Relaxed structures from a DFT study of Ge on C's site next to a vacancy of C in C (Fd-3m)

They can include metastable forms and reference structures, such as a clean host or a free molecule. Learned potentials proposed many of the starting structures, and made any amorphous part.

A periodic cell (C214Ge, charge -2), relaxed in HSE06:
215
Lattice="0 0 10.6793 0 -10.6793 0 10.6793 0 0" pbc="T T T"
C 0.42 -3.09 0.318
C 0.445 -10.237 0.441
C 4.007 -10.226 0.447
C 7.565 -10.234 0.443
C 9.327 -8.471 0.442
C 0.397 -6.707 0.431
C 7.556 -6.677 0.447
C 9.341 -4.899 0.44
C 4.037 -3.067 0.431
C 7.567 -3.115 0.441
C 2.23 -1.332 0.44
C 5.802 -1.317 0.442
C 9.35 -1.34 0.436
C 2.218 -8.448 0.452
C 5.779 -8.449 0.452
C 3.975 -6.645 0.48
C 5.779 -4.888 0.452
Ge 1.78 -4.45 0.89
C 10.232 -9.353 1.333
C 3.114 -9.342 1.338
C 6.674 -9.344 1.337
C 1.33 -7.568 1.339
C 4.889 -7.559 1.343
C 8.438 -7.582 1.337
C 6.672 -5.784 1.338
C 10.202 -5.833 1.348
C 4.898 -4 1.339
C 8.461 -4.011 1.328
C 10.264 -2.254 1.299
C 3.163 -2.192 1.348
C 6.683 -2.223 1.333
C 1.342 -0.451 1.328
C 8.46 -0.45 1.327
C 4.912 -0.428 1.337
C 3.14 -5.81 1.461
C 2.228 -10.237 2.224
C 5.795 -10.229 2.226
C 9.35 -10.246 2.22
C 0.443 -8.462 2.226
C 4.006 -8.458 2.235
C 7.56 -8.464 2.226
C 5.788 -6.675 2.235
C 9.319 -6.703 2.224
C 0.42 -5.021 2.25
C 7.567 -4.898 2.224
C 2.352 -3.09 2.25
C 5.792 -3.113 2.226
C 9.372 -3.135 2.204
C 0.466 -1.362 2.204
C 4.033 -1.309 2.224
C 7.577 -1.341 2.22
C 2.239 -6.707 2.273
C 4.037 -4.908 2.273
C 1.337 -9.353 3.117
C 8.457 -9.354 3.113
C 4.9 -9.345 3.119
C 3.114 -7.59 3.143
C 6.676 -7.569 3.119
C 10.229 -7.58 3.12
C 1.321 -5.833 3.147
C 4.92 -5.784 3.143
C 8.451 -5.795 3.115
C 3.163 -3.991 3.147
C 6.683 -4.007 3.117
C 10.264 -4.04 3.085
C 1.37 -2.254 3.085
C 4.91 -2.22 3.12
C 8.474 -2.238 3.102
C 10.247 -0.464 3.102
C 3.125 -0.441 3.115
C 6.685 -0.448 3.113
C 0.449 -10.246 3.998
C 4.009 -10.233 4.009
C 7.57 -10.24 4.003
C 2.227 -8.471 4.022
C 5.786 -8.455 4.01
C 9.344 -8.466 4.005
C 0.446 -6.703 4.03
C 4.01 -6.68 4.02
C 7.564 -6.679 4.009
C 2.23 -4.899 4.008
C 5.802 -4.897 4.022
C 9.35 -4.903 3.999
C 0.466 -3.135 3.977
C 4.033 -3.116 4.03
C 7.577 -3.119 3.998
C 2.233 -1.34 3.999
C 5.796 -1.334 4.005
C 9.356 -1.346 3.993
C 10.236 -9.354 4.892
C 3.116 -9.349 4.904
C 6.677 -9.346 4.896
C 1.332 -7.582 4.911
C 4.895 -7.565 4.906
C 8.454 -7.57 4.895
C 3.116 -5.786 4.902
C 6.679 -5.786 4.904
C 10.234 -5.795 4.898
C 1.342 -4.012 4.888
C 4.912 -4.002 4.911
C 8.46 -4.012 4.889
C 3.125 -2.224 4.898
C 6.685 -2.226 4.892
C 10.247 -2.238 4.875
C 1.342 -0.45 4.889
C 8.461 -0.452 4.888
C 4.9 -0.444 4.895
C 2.227 -10.234 5.784
C 5.786 -10.232 5.786
C 9.346 -10.24 5.779
C 0.444 -8.464 5.789
C 4.004 -8.452 5.794
C 7.563 -8.456 5.786
C 2.223 -6.677 5.793
C 5.782 -6.673 5.794
C 9.339 -6.679 5.785
C 0.445 -4.898 5.782
C 4.007 -4.893 5.793
C 7.565 -4.897 5.784
C 2.228 -3.115 5.782
C 5.795 -3.113 5.789
C 9.35 -3.119 5.772
C 0.449 -1.341 5.772
C 4.009 -1.33 5.785
C 7.57 -1.336 5.779
C 1.333 -9.344 6.674
C 4.893 -9.339 6.68
C 8.453 -9.346 6.672
C 3.11 -7.558 6.686
C 6.669 -7.563 6.68
C 10.23 -7.569 6.673
C 1.332 -5.784 6.677
C 4.889 -5.78 6.686
C 8.445 -5.786 6.669
C 3.114 -4.001 6.677
C 6.674 -4.003 6.674
C 10.232 -4.007 6.666
C 1.337 -2.223 6.666
C 4.9 -2.22 6.673
C 8.457 -2.226 6.664
C 3.116 -0.435 6.669
C 6.677 -0.443 6.672
C 10.236 -0.448 6.664
C 9.327 -4.897 7.547
C 2.227 -1.317 7.547
C 0.444 -10.229 7.554
C 4.004 -10.224 7.567
C 7.563 -10.232 7.563
C 9.339 -8.455 7.563
C 2.218 -8.449 7.57
C 5.778 -8.448 7.571
C 0.435 -6.675 7.561
C 3.992 -6.662 7.583
C 7.554 -6.673 7.567
C 2.218 -4.888 7.57
C 5.779 -4.887 7.57
C 0.443 -3.113 7.557
C 4.006 -3.104 7.561
C 7.56 -3.113 7.554
C 5.786 -1.329 7.563
C 9.344 -1.334 7.553
C 10.23 -9.345 8.449
C 10.206 -5.784 8.428
C 8.438 -4.002 8.437
C 3.114 -2.196 8.428
C 6.676 -2.22 8.449
C 10.229 -2.22 8.439
C 1.332 -0.428 8.437
C 8.454 -0.444 8.448
C 3.11 -9.332 8.46
C 6.669 -9.339 8.455
C 1.326 -7.559 8.46
C 4.883 -7.553 8.466
C 8.443 -7.565 8.454
C 3.094 -5.764 8.482
C 6.663 -5.78 8.46
C 1.33 -4 8.451
C 4.889 -3.996 8.46
C 4.895 -0.434 8.454
C 2.223 -10.226 9.342
C 5.782 -10.224 9.345
C 9.339 -10.233 9.34
C 0.435 -8.458 9.343
C 7.554 -8.452 9.345
C 9.329 -6.68 9.339
C 0.397 -4.908 9.312
C 7.556 -4.893 9.342
C 2.239 -3.067 9.312
C 5.788 -3.104 9.343
C 9.319 -3.116 9.315
C 0.446 -1.309 9.315
C 4.01 -1.32 9.339
C 7.564 -1.33 9.34
C 3.992 -8.435 9.357
C 5.765 -6.662 9.357
C 2.189 -6.645 9.373
C 3.975 -4.859 9.373
C 1.332 -9.342 10.234
C 4.889 -9.332 10.238
C 8.445 -9.349 10.233
C 6.663 -7.558 10.238
C 10.206 -7.59 10.235
C 1.208 -5.81 10.209
C 8.447 -5.786 10.232
C 6.672 -4.001 10.234
C 10.202 -3.991 10.186
C 3.14 -3.878 10.209
C 1.321 -2.192 10.186
C 4.92 -2.196 10.235
C 8.451 -2.224 10.224
C 3.116 -0.437 10.232
C 6.679 -0.435 10.233
C 10.234 -0.441 10.224
C 3.094 -7.537 10.255
C 4.867 -5.764 10.255

A periodic cell (C214Ge, charge -1, net moment 1 μB), relaxed in HSE06:
215
Lattice="0 0 10.6793 0 -10.6793 0 10.6793 0 0" pbc="T T T"
Ge 1.78 -5.34 0
C 0.446 -10.231 0.448
C 4.007 -10.242 0.443
C 7.564 -10.234 0.447
C 2.232 -8.458 0.446
C 5.801 -8.471 0.446
C 7.566 -6.675 0.448
C 5.782 -4.901 0.438
C 3.981 -3.142 0.417
C 7.556 -3.112 0.444
C 2.218 -1.34 0.439
C 5.779 -1.34 0.439
C 9.327 -1.318 0.448
C 9.348 -8.45 0.455
C 4.041 -6.721 0.45
C 9.334 -4.888 0.451
C 0.395 -3.08 0.46
C 0.401 -6.701 0.57
C 3.117 -9.351 1.336
C 6.679 -9.354 1.336
C 10.233 -9.347 1.344
C 4.921 -7.592 1.335
C 8.45 -7.565 1.345
C 6.673 -5.788 1.335
C 4.875 -4.023 1.316
C 8.444 -4.001 1.338
C 3.094 -2.25 1.316
C 6.664 -2.229 1.331
C 10.205 -2.198 1.336
C 4.889 -0.456 1.331
C 1.331 -0.447 1.335
C 8.445 -0.439 1.336
C 1.329 -7.591 1.376
C 3.159 -5.909 1.36
C 10.198 -5.79 1.381
C 1.21 -3.982 1.356
C 2.223 -10.242 2.226
C 5.782 -10.244 2.224
C 9.34 -10.235 2.229
C 0.444 -8.476 2.249
C 4.01 -8.468 2.229
C 7.563 -8.459 2.229
C 5.789 -6.684 2.226
C 3.981 -4.923 2.197
C 7.556 -4.896 2.228
C 2.191 -3.143 2.196
C 5.769 -3.125 2.214
C 9.328 -3.108 2.231
C 3.993 -1.353 2.213
C 0.435 -1.331 2.226
C 7.555 -1.336 2.224
C 2.231 -6.716 2.251
C 9.318 -6.675 2.252
C 0.395 -4.879 2.258
C 1.334 -9.358 3.129
C 4.895 -9.355 3.115
C 8.454 -9.345 3.12
C 3.116 -7.589 3.136
C 6.676 -7.569 3.12
C 10.229 -7.568 3.128
C 1.327 -5.786 3.118
C 4.891 -5.794 3.11
C 8.438 -5.786 3.131
C 3.094 -4.023 3.089
C 6.664 -4.008 3.11
C 10.205 -4.003 3.141
C 1.326 -2.23 3.109
C 4.884 -2.235 3.104
C 8.443 -2.223 3.117
C 3.111 -0.456 3.109
C 6.669 -0.449 3.114
C 10.23 -0.443 3.12
C 0.443 -10.238 4.013
C 4.003 -10.244 4.002
C 7.562 -10.236 4.006
C 2.226 -8.469 4.018
C 5.786 -8.46 4.005
C 9.344 -8.455 4.015
C 0.443 -6.676 4.012
C 4.006 -6.683 4.007
C 7.56 -6.676 4.014
C 2.218 -4.9 3.999
C 5.779 -4.9 3.999
C 9.327 -4.891 4.022
C 0.435 -3.113 4.009
C 3.993 -3.126 3.986
C 7.555 -3.115 4.003
C 2.218 -1.34 3.999
C 5.778 -1.341 3.999
C 9.339 -1.333 4.006
C 3.117 -9.353 4.898
C 6.677 -9.346 4.896
C 10.236 -9.341 4.904
C 1.336 -7.566 4.902
C 4.9 -7.569 4.895
C 8.457 -7.563 4.904
C 3.114 -5.787 4.892
C 6.675 -5.787 4.894
C 10.232 -5.782 4.903
C 1.331 -4.005 4.892
C 4.889 -4.008 4.883
C 8.445 -4.003 4.9
C 3.11 -2.23 4.883
C 6.669 -2.225 4.89
C 10.23 -2.22 4.896
C 1.333 -0.445 4.894
C 4.893 -0.45 4.89
C 8.453 -0.443 4.897
C 2.227 -10.234 5.784
C 5.786 -10.236 5.782
C 9.346 -10.229 5.789
C 4.009 -8.459 5.783
C 7.57 -8.454 5.789
C 0.449 -8.449 5.796
C 2.228 -6.674 5.787
C 5.794 -6.676 5.779
C 9.35 -6.671 5.796
C 0.446 -4.892 5.787
C 4.007 -4.897 5.776
C 7.564 -4.892 5.785
C 2.223 -3.113 5.777
C 5.782 -3.116 5.775
C 9.34 -3.11 5.784
C 0.443 -1.326 5.781
C 4.003 -1.338 5.775
C 7.562 -1.333 5.783
C 1.342 -9.339 6.68
C 4.9 -9.346 6.673
C 8.461 -9.338 6.68
C 3.125 -7.566 6.67
C 6.684 -7.564 6.676
C 10.246 -7.553 6.692
C 1.341 -5.779 6.68
C 4.912 -5.788 6.657
C 8.46 -5.779 6.68
C 3.117 -4.004 6.667
C 6.679 -4.003 6.665
C 10.233 -3.996 6.672
C 1.333 -2.21 6.66
C 4.895 -2.224 6.664
C 8.454 -2.219 6.674
C 3.117 -0.442 6.665
C 6.677 -0.443 6.673
C 10.236 -0.435 6.677
C 4.034 -6.676 7.538
C 5.801 -4.893 7.547
C 0.444 -3.09 7.542
C 2.226 -1.321 7.55
C 0.449 -10.223 7.57
C 4.009 -10.236 7.559
C 7.57 -10.23 7.565
C 5.796 -8.456 7.562
C 2.234 -8.449 7.57
C 9.355 -8.444 7.574
C 0.465 -6.656 7.59
C 7.575 -6.671 7.569
C 2.232 -4.893 7.561
C 9.348 -4.885 7.569
C 4.01 -3.111 7.551
C 7.563 -3.11 7.559
C 5.786 -1.334 7.559
C 9.344 -1.324 7.563
C 4.911 -7.571 8.448
C 3.165 -5.8 8.42
C 1.328 -3.964 8.428
C 4.921 -4.004 8.426
C 3.116 -2.203 8.43
C 6.676 -2.22 8.449
C 4.9 -0.445 8.449
C 3.125 -9.348 8.453
C 6.684 -9.343 8.455
C 10.246 -9.326 8.466
C 8.471 -7.554 8.465
C 1.369 -7.536 8.482
C 6.683 -5.783 8.451
C 10.258 -5.756 8.482
C 8.45 -3.995 8.453
C 10.229 -2.211 8.45
C 1.336 -0.437 8.453
C 8.457 -0.436 8.455
C 2.228 -10.232 9.344
C 5.794 -10.24 9.342
C 9.35 -10.223 9.348
C 4.035 -8.481 9.343
C 7.575 -8.45 9.347
C 2.35 -6.697 9.322
C 5.795 -6.678 9.34
C 4.041 -4.889 9.297
C 7.566 -4.891 9.344
C 0.401 -4.77 9.319
C 2.231 -3.088 9.303
C 5.789 -3.114 9.334
C 9.318 -3.087 9.343
C 0.443 -1.328 9.343
C 4.006 -1.332 9.335
C 7.56 -1.326 9.343
C 0.465 -8.429 9.363
C 9.364 -6.656 9.362
C 3.159 -3.978 10.109
C 4.912 -9.362 10.231
C 1.341 -9.339 10.24
C 8.46 -9.339 10.24
C 3.165 -7.599 10.218
C 6.683 -7.568 10.235
C 4.905 -5.791 10.228
C 8.457 -5.778 10.241
C 6.673 -4.004 10.231
C 10.198 -3.958 10.228
C 1.327 -2.221 10.233
C 4.891 -2.23 10.224
C 8.438 -2.208 10.233
C 3.114 -0.448 10.231
C 6.675 -0.445 10.232
C 10.232 -0.437 10.236
C 10.258 -7.537 10.262

A periodic cell (C214Ge, net moment 2 μB), relaxed in HSE06:
215
Lattice="0 0 10.6793 0 -10.6793 0 10.6793 0 0" pbc="T T T"
C 0.444 -10.239 0.436
C 4.008 -10.243 0.442
C 7.568 -10.243 0.443
C 2.221 -8.487 0.401
C 5.809 -8.481 0.441
C 9.34 -8.456 0.436
C 4.042 -6.8 0.407
C 0.413 -6.679 0.401
C 7.563 -6.678 0.445
C 2.1 -4.857 0.407
C 9.336 -4.892 0.442
C 0.419 -3.09 0.441
C 7.554 -3.12 0.448
C 2.222 -1.337 0.445
C 5.78 -1.345 0.448
C 9.336 -1.331 0.443
C 5.764 -4.913 0.463
C 3.987 -3.135 0.463
C 1.297 -7.602 1.21
C 3.12 -9.353 1.329
C 6.689 -9.359 1.334
C 10.238 -9.341 1.324
C 4.927 -7.608 1.33
C 8.456 -7.565 1.332
C 6.672 -5.79 1.34
C 10.226 -5.779 1.329
C 1.291 -3.972 1.33
C 8.447 -4.002 1.336
C 3.109 -2.228 1.34
C 6.67 -2.23 1.34
C 10.219 -2.21 1.334
C 4.897 -0.453 1.336
C 1.335 -0.443 1.332
C 8.455 -0.445 1.333
C 4.871 -4.029 1.36
Ge 2.67 -6.23 1.78
C 2.231 -10.231 2.219
C 5.8 -10.249 2.226
C 9.35 -10.229 2.22
C 4.049 -8.487 2.229
C 7.572 -8.457 2.223
C 0.469 -8.43 2.2
C 5.793 -6.68 2.23
C 9.347 -6.669 2.219
C 0.413 -4.851 2.229
C 7.563 -4.894 2.228
C 2.219 -3.107 2.23
C 5.781 -3.118 2.236
C 9.33 -3.1 2.226
C 0.442 -1.327 2.223
C 4.005 -1.337 2.228
C 7.564 -1.335 2.227
C 4.042 -4.857 2.35
C 4.921 -9.369 3.118
C 1.353 -9.324 3.097
C 8.465 -9.34 3.111
C 6.683 -7.568 3.118
C 10.255 -7.547 3.097
C 8.456 -5.782 3.115
C 6.679 -4.003 3.124
C 10.21 -3.978 3.118
C 1.332 -2.216 3.118
C 4.896 -2.221 3.124
C 8.451 -2.216 3.117
C 3.118 -0.443 3.115
C 6.683 -0.449 3.117
C 10.239 -0.435 3.111
C 3.24 -7.602 3.152
C 4.927 -5.78 3.159
C 1.297 -5.66 3.152
C 3.119 -3.972 3.158
C 0.455 -10.219 3.995
C 4.014 -10.239 4.006
C 7.574 -10.232 4.004
C 5.799 -8.46 4.01
C 2.25 -8.43 3.98
C 9.36 -8.445 3.995
C 4.049 -6.679 4.037
C 7.572 -6.673 4.007
C 0.469 -6.65 3.98
C 2.221 -4.851 4.037
C 5.809 -4.891 4.031
C 9.34 -4.886 4.006
C 0.44 -3.101 4.01
C 4.008 -3.09 4.031
C 7.566 -3.11 4.009
C 2.226 -1.327 4.007
C 5.79 -1.333 4.009
C 9.346 -1.326 4.004
C 3.126 -9.341 4.891
C 6.685 -9.346 4.896
C 10.244 -9.335 4.885
C 4.921 -7.568 4.919
C 8.465 -7.561 4.89
C 1.353 -7.547 4.874
C 3.12 -5.779 4.903
C 6.689 -5.783 4.91
C 10.238 -5.774 4.891
C 1.331 -3.978 4.919
C 4.9 -3.999 4.908
C 8.453 -4 4.9
C 3.116 -2.21 4.91
C 6.676 -2.224 4.9
C 10.233 -2.214 4.896
C 1.338 -0.435 4.89
C 4.899 -0.446 4.9
C 8.459 -0.441 4.894
C 2.23 -10.229 5.779
C 5.79 -10.236 5.786
C 9.35 -10.229 5.779
C 4.014 -8.456 5.789
C 7.574 -8.454 5.782
C 0.455 -8.445 5.769
C 2.231 -6.669 5.781
C 5.8 -6.676 5.799
C 9.35 -6.67 5.779
C 0.444 -4.886 5.789
C 4.008 -4.892 5.793
C 7.568 -4.893 5.793
C 2.224 -3.1 5.799
C 5.786 -3.113 5.795
C 9.343 -3.109 5.786
C 0.446 -1.326 5.782
C 4.007 -1.331 5.793
C 7.567 -1.333 5.786
C 1.338 -9.34 6.664
C 4.899 -9.35 6.676
C 8.459 -9.344 6.67
C 3.118 -7.565 6.673
C 6.683 -7.567 6.678
C 10.239 -7.561 6.664
C 1.335 -5.782 6.673
C 4.897 -5.786 6.682
C 8.455 -5.783 6.674
C 3.114 -4.002 6.682
C 6.673 -4.005 6.683
C 10.229 -4 6.676
C 1.333 -2.216 6.678
C 4.894 -2.227 6.683
C 8.452 -2.223 6.676
C 3.117 -0.445 6.674
C 6.676 -0.447 6.676
C 10.235 -0.441 6.67
C 0.446 -10.232 7.555
C 4.007 -10.243 7.56
C 7.567 -10.236 7.562
C 2.226 -8.457 7.557
C 5.79 -8.459 7.563
C 9.346 -8.454 7.555
C 0.442 -6.673 7.557
C 4.005 -6.678 7.566
C 7.564 -6.677 7.564
C 2.222 -4.894 7.566
C 5.78 -4.898 7.575
C 9.336 -4.893 7.56
C 0.44 -3.11 7.563
C 4.001 -3.12 7.575
C 7.56 -3.115 7.569
C 2.223 -1.335 7.564
C 5.784 -1.339 7.569
C 9.343 -1.333 7.562
C 3.116 -9.359 8.44
C 10.233 -9.346 8.444
C 1.332 -7.568 8.445
C 8.451 -7.567 8.445
C 10.219 -5.783 8.44
C 1.333 -0.449 8.445
C 6.676 -9.35 8.453
C 4.896 -7.574 8.45
C 3.109 -5.79 8.457
C 6.67 -5.79 8.459
C 1.326 -4.003 8.45
C 4.885 -4.015 8.47
C 8.445 -4.005 8.456
C 3.11 -2.23 8.459
C 6.669 -2.23 8.46
C 10.229 -2.224 8.453
C 4.894 -0.454 8.456
C 8.452 -0.447 8.453
C 2.224 -10.249 9.329
C 5.786 -10.245 9.342
C 9.343 -10.236 9.339
C 0.44 -8.46 9.33
C 4.008 -8.481 9.32
C 7.566 -8.459 9.339
C 2.219 -6.68 9.336
C 5.781 -6.686 9.347
C 9.33 -6.676 9.329
C 0.419 -4.891 9.32
C 7.554 -4.898 9.349
C 2.214 -3.118 9.347
C 9.334 -3.113 9.342
C 0.44 -1.333 9.339
C 4.001 -1.345 9.349
C 7.56 -1.339 9.345
C 3.987 -4.913 9.364
C 5.775 -3.124 9.354
C 1.331 -9.369 10.208
C 4.9 -9.358 10.229
C 8.453 -9.35 10.229
C 3.119 -7.608 10.202
C 6.679 -7.574 10.233
C 10.21 -7.568 10.208
C 1.291 -5.78 10.202
C 8.447 -5.786 10.232
C 6.659 -4.015 10.244
C 10.22 -3.999 10.229
C 1.326 -2.221 10.233
C 4.885 -2.241 10.244
C 8.445 -2.227 10.235
C 3.114 -0.453 10.232
C 6.673 -0.454 10.235
C 10.229 -0.446 10.229
C 4.871 -5.81 10.258
C 3.09 -4.029 10.258

A periodic cell (C214Ge, charge +1, net moment 1 μB), relaxed in HSE06:
215
Lattice="0 0 10.6793 0 -10.6793 0 10.6793 0 0" pbc="T T T"
C 0.444 -10.239 0.436
C 4.009 -10.245 0.44
C 7.569 -10.243 0.442
C 2.227 -8.486 0.404
C 5.81 -8.482 0.439
C 9.341 -8.456 0.437
C 4.044 -6.798 0.406
C 0.419 -6.671 0.409
C 7.563 -6.678 0.444
C 9.336 -4.891 0.442
C 2.099 -4.839 0.404
C 0.418 -3.088 0.438
C 7.555 -3.119 0.448
C 2.222 -1.335 0.444
C 5.781 -1.344 0.447
C 9.336 -1.331 0.442
C 5.766 -4.913 0.461
C 3.988 -3.129 0.462
C 1.294 -7.62 1.209
C 3.121 -9.359 1.328
C 6.689 -9.359 1.333
C 10.236 -9.345 1.321
C 4.928 -7.609 1.329
C 8.456 -7.564 1.332
C 6.672 -5.79 1.34
C 10.226 -5.777 1.332
C 1.295 -3.973 1.337
C 8.447 -4.002 1.336
C 3.109 -2.225 1.34
C 6.669 -2.23 1.338
C 10.22 -2.211 1.335
C 4.898 -0.453 1.335
C 1.334 -0.445 1.332
C 8.455 -0.445 1.332
C 4.869 -4.028 1.354
Ge 2.67 -6.23 1.78
C 2.23 -10.234 2.219
C 5.799 -10.248 2.224
C 9.35 -10.229 2.221
C 4.045 -8.486 2.223
C 7.572 -8.457 2.223
C 0.47 -8.432 2.205
C 5.793 -6.682 2.227
C 9.347 -6.669 2.22
C 7.563 -4.895 2.227
C 0.411 -4.85 2.23
C 2.218 -3.101 2.231
C 5.783 -3.115 2.238
C 9.329 -3.1 2.226
C 0.442 -1.327 2.224
C 4.005 -1.335 2.228
C 7.564 -1.335 2.227
C 4.046 -4.839 2.35
C 4.921 -9.371 3.121
C 1.352 -9.33 3.098
C 8.464 -9.34 3.112
C 6.683 -7.568 3.117
C 10.253 -7.546 3.098
C 8.456 -5.781 3.115
C 6.678 -4.003 3.122
C 10.209 -3.977 3.12
C 1.33 -2.215 3.119
C 4.896 -2.22 3.123
C 8.45 -2.216 3.117
C 3.118 -0.445 3.115
C 6.683 -0.448 3.117
C 10.238 -0.435 3.112
C 3.241 -7.62 3.156
C 4.92 -5.788 3.151
C 1.296 -5.661 3.153
C 3.113 -3.973 3.155
C 0.453 -10.22 3.996
C 4.013 -10.239 4.006
C 7.573 -10.232 4.004
C 5.797 -8.46 4.009
C 2.245 -8.432 3.979
C 9.359 -8.445 3.995
C 4.041 -6.672 4.03
C 7.571 -6.674 4.006
C 0.468 -6.65 3.982
C 5.807 -4.887 4.028
C 9.34 -4.886 4.006
C 2.219 -4.85 4.038
C 0.439 -3.1 4.011
C 4.012 -3.088 4.031
C 7.566 -3.109 4.01
C 2.226 -1.327 4.008
C 5.79 -1.332 4.01
C 9.346 -1.326 4.005
C 3.129 -9.345 4.893
C 6.685 -9.347 4.897
C 10.243 -9.335 4.886
C 4.918 -7.572 4.916
C 8.464 -7.561 4.89
C 1.352 -7.546 4.876
C 3.118 -5.777 4.903
C 6.686 -5.785 4.907
C 10.236 -5.773 4.892
C 1.329 -3.977 4.92
C 4.899 -3.999 4.907
C 8.452 -4 4.9
C 3.114 -2.211 4.909
C 6.676 -2.224 4.9
C 10.232 -2.214 4.897
C 1.338 -0.435 4.891
C 4.9 -0.448 4.9
C 8.458 -0.441 4.894
C 2.228 -10.229 5.779
C 5.79 -10.235 5.785
C 9.349 -10.229 5.779
C 4.013 -8.456 5.788
C 7.573 -8.454 5.782
C 0.454 -8.445 5.769
C 2.23 -6.669 5.782
C 5.797 -6.674 5.796
C 9.349 -6.67 5.78
C 0.443 -4.886 5.789
C 4.007 -4.891 5.793
C 7.567 -4.892 5.792
C 2.223 -3.1 5.799
C 5.787 -3.112 5.795
C 9.343 -3.109 5.786
C 0.445 -1.326 5.783
C 4.007 -1.331 5.793
C 7.567 -1.333 5.786
C 4.9 -9.35 6.676
C 1.338 -9.34 6.664
C 8.459 -9.344 6.67
C 3.118 -7.564 6.673
C 6.683 -7.567 6.677
C 10.239 -7.561 6.664
C 1.334 -5.781 6.673
C 4.897 -5.785 6.681
C 8.454 -5.783 6.674
C 3.113 -4.002 6.682
C 6.672 -4.006 6.683
C 10.229 -4 6.677
C 1.332 -2.216 6.679
C 4.894 -2.227 6.683
C 8.452 -2.223 6.677
C 3.117 -0.445 6.674
C 6.676 -0.447 6.676
C 10.234 -0.441 6.67
C 0.445 -10.232 7.556
C 4.007 -10.243 7.56
C 7.567 -10.236 7.562
C 2.226 -8.457 7.557
C 5.79 -8.459 7.562
C 9.347 -8.454 7.556
C 0.443 -6.674 7.557
C 4.005 -6.678 7.565
C 7.565 -6.676 7.564
C 2.222 -4.895 7.566
C 5.78 -4.898 7.574
C 9.336 -4.892 7.562
C 0.44 -3.109 7.563
C 4.002 -3.12 7.574
C 7.56 -3.115 7.569
C 2.222 -1.335 7.565
C 5.785 -1.339 7.568
C 9.343 -1.333 7.562
C 3.116 -9.359 8.439
C 10.232 -9.347 8.444
C 1.332 -7.568 8.445
C 4.897 -7.574 8.449
C 8.452 -7.567 8.446
C 10.222 -5.785 8.442
C 1.332 -0.448 8.446
C 6.676 -9.35 8.452
C 3.11 -5.79 8.457
C 6.67 -5.789 8.459
C 1.327 -4.003 8.451
C 4.885 -4.014 8.469
C 8.446 -4.006 8.457
C 3.111 -2.23 8.459
C 6.67 -2.23 8.459
C 10.229 -2.224 8.453
C 4.895 -0.454 8.455
C 8.452 -0.447 8.452
C 2.225 -10.248 9.33
C 5.787 -10.245 9.341
C 9.343 -10.235 9.339
C 0.441 -8.46 9.332
C 4.01 -8.482 9.319
C 7.567 -8.459 9.339
C 2.222 -6.682 9.336
C 5.783 -6.686 9.346
C 9.333 -6.674 9.332
C 0.421 -4.887 9.322
C 7.555 -4.898 9.349
C 2.211 -3.115 9.346
C 9.334 -3.112 9.342
C 0.44 -1.332 9.338
C 4.002 -1.344 9.348
C 7.561 -1.339 9.344
C 3.988 -4.913 9.363
C 5.776 -3.124 9.353
C 1.328 -9.371 10.207
C 4.901 -9.359 10.228
C 8.453 -9.35 10.229
C 3.12 -7.609 10.201
C 6.679 -7.574 10.232
C 10.212 -7.572 10.211
C 1.299 -5.788 10.208
C 8.448 -5.785 10.232
C 6.66 -4.014 10.243
C 10.222 -3.999 10.23
C 1.326 -2.22 10.233
C 4.886 -2.239 10.243
C 8.446 -2.227 10.235
C 3.114 -0.453 10.231
C 6.673 -0.454 10.234
C 10.229 -0.448 10.229
C 4.872 -5.809 10.257
C 3.095 -4.028 10.259
